Relaxed surfaces of SrLiIn4 (Cmcm)

Miller indices refer to the conventional cell with roughly a = 4.7 Å, b = 17.4 Å, c = 7.5 Å. A slab's termination, or an adsorbate's site, needn't be the most stable one. Unless it was free, the lattice is the bulk crystal's, which may come from another functional.

A (010) slab with In10 beyond the crystal's formula (26 In, 4 Li and 4 Sr atoms), relaxed in r2SCAN+rVV10:
34
Lattice="7.5565 0 0 0 9.1271 0 0 0 30.4294" pbc="T T F"
In 1.889 6.038 9.241
In 1.89 3.051 9.251
In 1.89 9.109 9.253
In 3.974 4.554 10.974
In 7.361 4.554 10.973
In 4.129 0.004 11.065
In 7.205 0.004 11.062
In 5.669 2.367 12.118
In 5.668 6.759 12.102
Sr 1.891 2.241 12.83
Sr 1.887 6.885 12.824
In 4.204 4.57 14.099
In 7.133 4.566 14.101
In 7.121 0.001 14.156
In 4.213 9.124 14.159
Li 5.665 2.295 14.95
Li 5.67 6.833 14.915
Li 1.887 0.012 15.514
Li 1.891 4.55 15.48
In 0.424 2.28 16.329
In 3.352 2.275 16.33
In 0.436 6.844 16.274
In 3.344 6.849 16.271
Sr 5.666 4.604 17.6
Sr 5.669 9.087 17.606
In 1.889 0.087 18.327
In 1.888 4.479 18.312
In 0.351 6.841 19.367
In 3.427 6.841 19.365
In 0.195 2.291 19.456
In 3.582 2.291 19.456
In 5.667 0.807 21.189
In 5.667 3.795 21.178
In 5.667 6.863 21.176

A (010) slab with In6 beyond the crystal's formula (14 In, 2 Li and 2 Sr atoms), relaxed in r2SCAN+rVV10:
18
Lattice="4.5636 0 0 0 7.5565 0 0 0 28.2417" pbc="T T F"
In 0 5.667 8.049
In 0 1.889 8.31
In 2.282 3.879 9.712
In 2.282 7.456 9.712
In 0 5.667 11.132
Sr 0 1.889 11.82
In 2.282 4.209 12.957
In 2.282 7.126 12.957
Li 0 5.667 13.857
Li 2.282 1.889 14.385
In 0 0.43 15.285
In 0 3.348 15.285
Sr 2.282 5.667 16.422
In 2.282 1.889 17.109
In 0 0.1 18.53
In 0 3.678 18.53
In 2.282 5.667 19.932
In 2.282 1.889 20.193

A (010) slab (16 In, 4 Li and 4 Sr atoms), relaxed in r2SCAN+rVV10:
24
Lattice="4.5636 0 0 0 7.5565 0 0 0 32.1771" pbc="T T F"
Li 0 1.889 7.537
In 2.282 0.413 8.698
In 2.282 3.365 8.698
Sr 0 5.667 9.62
In 0 1.889 10.407
In 2.282 0.034 11.765
In 2.282 3.744 11.765
In 0 5.667 13.01
Sr 0 1.889 13.845
In 2.282 4.202 14.89
In 2.282 7.133 14.89
Li 0 5.667 15.771
Li 2.282 1.889 16.406
In 0 0.424 17.288
In 0 3.355 17.288
Sr 2.282 5.667 18.332
In 2.282 1.889 19.168
In 0 3.812 20.412
In 0 7.523 20.412
In 2.282 5.667 21.77
Sr 2.282 1.889 22.557
In 0 4.191 23.479
In 0 7.144 23.479
Li 2.282 5.667 24.64

A (010) slab with In6Li2 beyond the crystal's formula (14 In, 4 Li and 2 Sr atoms), relaxed in r2SCAN+rVV10:
20
Lattice="4.5636 0 0 0 7.5565 0 0 0 28.6571" pbc="T T F"
In 0 1.889 8.289
In 2.282 4.051 8.673
In 2.282 7.284 8.673
Li 0 5.667 9.328
Li 2.282 1.889 10.357
In 0 0.389 11.153
In 0 3.389 11.153
Sr 2.282 5.667 12.205
In 2.282 1.889 13.081
In 0 0 14.329
In 0 3.778 14.329
In 2.282 5.667 15.576
Sr 2.282 1.889 16.452
In 0 4.167 17.504
In 0 7.168 17.504
Li 2.282 5.667 18.3
Li 0 1.889 19.329
In 2.282 0.273 19.984
In 2.282 3.506 19.984
In 0 5.667 20.368

A (010) slab with In10Sr2 beyond the crystal's formula (34 In, 6 Li and 8 Sr atoms), relaxed in r2SCAN+rVV10:
48
Lattice="7.5565 0 0 0 9.1271 0 0 0 32.1771" pbc="T T F"
Li 1.889 4.577 7.523
In 1.889 9.125 7.506
In 0.381 2.329 8.688
In 3.397 2.329 8.688
In 0.378 6.809 8.721
In 3.4 6.809 8.721
Sr 5.667 0.008 9.579
Sr 5.667 4.564 9.663
In 1.889 4.559 10.401
In 1.889 0.02 10.548
In 3.83 2.264 11.786
In 7.504 2.264 11.786
In 3.82 6.874 11.803
In 7.514 6.874 11.803
In 5.667 0.001 13.037
In 5.667 4.567 13.035
Sr 1.889 4.567 13.805
Sr 1.889 0 13.881
In 4.199 2.281 14.906
In 7.136 2.281 14.906
In 4.198 6.841 14.929
In 7.137 6.841 14.929
Li 5.667 4.565 15.768
Li 5.667 9.12 15.786
Li 1.889 2.288 16.391
Li 1.889 6.844 16.409
In 0.42 4.567 17.248
In 3.359 4.567 17.248
In 0.421 0.001 17.272
In 3.357 0.001 17.272
Sr 5.667 2.282 18.296
Sr 5.667 6.842 18.372
In 1.889 2.281 19.14
In 1.889 6.841 19.142
In 0.052 0.018 20.391
In 3.726 0.018 20.391
In 0.042 4.535 20.374
In 3.736 4.535 20.374
In 5.667 2.261 21.629
In 5.667 6.85 21.776
Sr 1.889 6.845 22.514
Sr 1.889 2.273 22.598
In 4.157 4.6 23.456
In 7.178 4.6 23.456
In 4.159 9.08 23.489
In 7.175 9.08 23.489
In 5.667 2.284 24.671
Li 5.667 6.832 24.654

A (010) slab with In2LiSr beyond the crystal's formula (30 In, 8 Li and 8 Sr atoms), relaxed in r2SCAN+rVV10:
46
Lattice="7.5565 0 0 0 9.1271 0 0 0 32.7993" pbc="T T F"
In 0.111 0 7.966
In 5.922 2.095 9.004
In 5.922 7.032 9.004
Sr 2.122 2.216 9.617
Sr 2.122 6.911 9.617
In 4.614 4.564 10.086
In 4.43 0 10.827
In 7.449 4.564 10.91
In 7.28 0 11.122
Li 5.612 2.417 11.767
Li 5.612 6.71 11.767
Li 2.467 4.564 12.136
Li 2.091 0 12.353
In 0.511 2.356 13.079
In 0.511 6.771 13.079
In 3.415 2.217 13.362
In 3.415 6.911 13.362
Sr 5.721 4.564 14.328
Sr 5.797 0 14.362
In 1.967 4.564 15.038
In 1.955 0 15.132
In 0 2.282 16.4
In 3.778 2.282 16.4
In 0 6.845 16.4
In 3.778 6.845 16.4
In 5.602 4.564 17.667
In 5.589 0 17.761
Sr 1.76 4.564 18.437
Sr 1.835 0 18.471
In 4.142 2.347 19.438
In 4.142 6.78 19.438
In 7.045 2.207 19.72
In 7.045 6.92 19.72
Li 5.465 4.564 20.446
Li 5.089 0 20.663
Li 1.945 2.146 21.033
Li 1.945 6.981 21.033
In 0.277 4.564 21.677
In 0.108 0 21.889
In 3.126 4.564 21.972
In 2.943 0 22.713
Sr 5.434 2.347 23.182
Sr 5.434 6.78 23.182
In 1.634 2.469 23.795
In 1.634 6.658 23.795
In 7.446 4.564 24.833

A (010) slab with In10Sr2 beyond the crystal's formula (18 In, 2 Li and 4 Sr atoms), relaxed in r2SCAN+rVV10:
24
Lattice="4.5636 0 0 0 7.5565 0 0 0 32.1771" pbc="T T F"
In 0 1.889 7.501
In 2.282 0.337 8.628
In 2.282 3.442 8.628
Sr 0 5.667 9.626
In 0 1.889 10.564
In 2.282 3.811 11.803
In 2.282 7.524 11.803
In 0 5.667 13.023
Sr 0 1.889 13.878
In 2.282 4.202 14.929
In 2.282 7.133 14.929
Li 0 5.667 15.765
Li 2.282 1.889 16.412
In 0 0.424 17.248
In 0 3.355 17.248
Sr 2.282 5.667 18.299
In 2.282 1.889 19.154
In 0 0.033 20.375
In 0 3.746 20.375
In 2.282 5.667 21.613
Sr 2.282 1.889 22.551
In 0 4.115 23.549
In 0 7.22 23.549
In 2.282 5.667 24.676

A (010) slab with In2LiSr beyond the crystal's formula (30 In, 8 Li and 8 Sr atoms), relaxed in r2SCAN+rVV10:
46
Lattice="4.5636 0 0 0 15.113 0 0 0 32.7993" pbc="T T F"
In 0 11.573 8.015
In 0 14.915 7.982
In 2.282 13.251 9
Sr 2.282 1.865 9.651
Sr 2.282 9.5 9.66
In 0 4.212 10.938
In 0 7.141 10.939
In 0 11.782 11.111
In 0 14.663 11.081
Li 2.282 5.682 11.526
Li 2.282 13.221 11.862
Li 0 1.92 12.359
Li 0 9.414 12.376
In 2.282 3.409 13.107
In 2.282 0.471 13.234
In 2.282 7.933 13.153
In 2.282 10.874 13.268
Sr 0 5.667 14.354
Sr 0 13.232 14.375
In 0 1.919 15.09
In 0 9.425 15.1
In 2.282 0 16.4
In 2.282 3.773 16.35
In 2.282 7.556 16.4
In 2.282 11.34 16.449
In 0 5.687 17.699
In 0 13.194 17.71
Sr 0 1.881 18.424
Sr 0 9.446 18.445
In 2.282 4.239 19.531
In 2.282 7.18 19.646
In 2.282 14.642 19.565
In 2.282 11.704 19.692
Li 0 5.699 20.424
Li 0 13.193 20.44
Li 2.282 1.892 20.937
Li 2.282 9.431 21.273
In 0 0.45 21.718
In 0 3.33 21.688
In 0 7.972 21.861
In 0 10.901 21.861
Sr 2.282 5.613 23.139
Sr 2.282 13.248 23.148
In 2.282 1.862 23.8
In 0 0.198 24.818
In 0 3.54 24.784

A (010) slab with In18Sr4 beyond the crystal's formula (34 In, 4 Li and 8 Sr atoms), relaxed in r2SCAN+rVV10:
46
Lattice="7.5565 0 0 0 9.1271 0 0 0 35.1691" pbc="T T F"
In 1.885 0.029 9.101
In 0.364 2.346 10.188
In 3.4 2.346 10.194
In 0.37 6.825 10.192
In 3.393 6.826 10.2
Sr 5.661 0.014 11.047
Sr 5.66 4.586 11.208
In 1.882 4.579 11.527
In 1.882 0.036 12.132
In 3.9 2.216 13.295
In 7.435 2.216 13.29
In 3.871 6.93 13.297
In 7.464 6.93 13.29
In 5.669 4.583 14.549
In 5.668 9.122 14.573
Sr 1.886 4.571 15.14
Sr 1.888 0.002 15.423
In 4.201 2.305 16.403
In 7.134 2.302 16.403
In 4.194 6.831 16.432
In 7.136 6.834 16.427
Li 5.672 4.585 17.289
Li 5.666 9.113 17.304
Li 1.89 2.296 17.865
Li 1.885 6.824 17.88
In 0.42 4.575 18.742
In 3.363 4.578 18.737
In 0.423 9.107 18.766
In 3.356 9.104 18.766
Sr 5.668 2.28 19.747
Sr 5.671 6.838 20.029
In 1.889 2.287 20.596
In 1.887 6.826 20.62
In 0.122 0.066 21.879
In 3.656 0.066 21.874
In 0.093 4.479 21.879
In 3.686 4.479 21.872
In 5.675 2.245 23.037
In 5.675 6.83 23.642
Sr 1.896 6.823 23.961
Sr 1.895 2.268 24.123
In 4.164 4.582 24.969
In 7.186 4.584 24.977
In 4.157 9.063 24.975
In 7.192 9.063 24.981
In 5.671 2.253 26.068

A (010) slab with LiSr beyond the crystal's formula (28 In, 8 Li and 8 Sr atoms), relaxed in r2SCAN+rVV10:
44
Lattice="4.5636 0 0 0 15.113 0 0 0 32.7993" pbc="T T F"
In 0 11.4 8.041
In 2.282 13.104 8.775
Sr 2.282 9.303 9.65
Sr 2.282 1.809 9.8
In 0 14.423 10.118
In 0 6.945 10.923
In 0 3.999 11.125
In 0 11.667 11.085
Li 2.282 5.532 11.553
Li 2.282 13.449 11.689
Li 0 1.396 12.261
Li 0 9.297 12.306
In 2.282 10.874 13.05
In 2.282 7.88 13.102
In 2.282 3.283 13.171
In 2.282 0.388 13.478
Sr 0 13.128 14.325
Sr 0 5.634 14.381
In 0 1.88 15.095
In 0 9.341 15.069
In 2.282 0 16.4
In 2.282 3.826 16.413
In 2.282 7.556 16.4
In 2.282 11.287 16.386
In 0 5.772 17.73
In 0 13.233 17.705
Sr 0 9.479 18.418
Sr 0 1.985 18.474
In 2.282 14.725 19.321
In 2.282 11.83 19.628
In 2.282 4.239 19.749
In 2.282 7.232 19.697
Li 0 5.816 20.493
Li 0 13.717 20.538
Li 2.282 1.664 21.111
Li 2.282 9.581 21.246
In 0 3.446 21.714
In 0 11.114 21.674
In 0 8.168 21.876
In 0 0.69 22.682
Sr 2.282 13.304 23
Sr 2.282 5.81 23.15
In 2.282 2.009 24.025
In 0 3.713 24.759
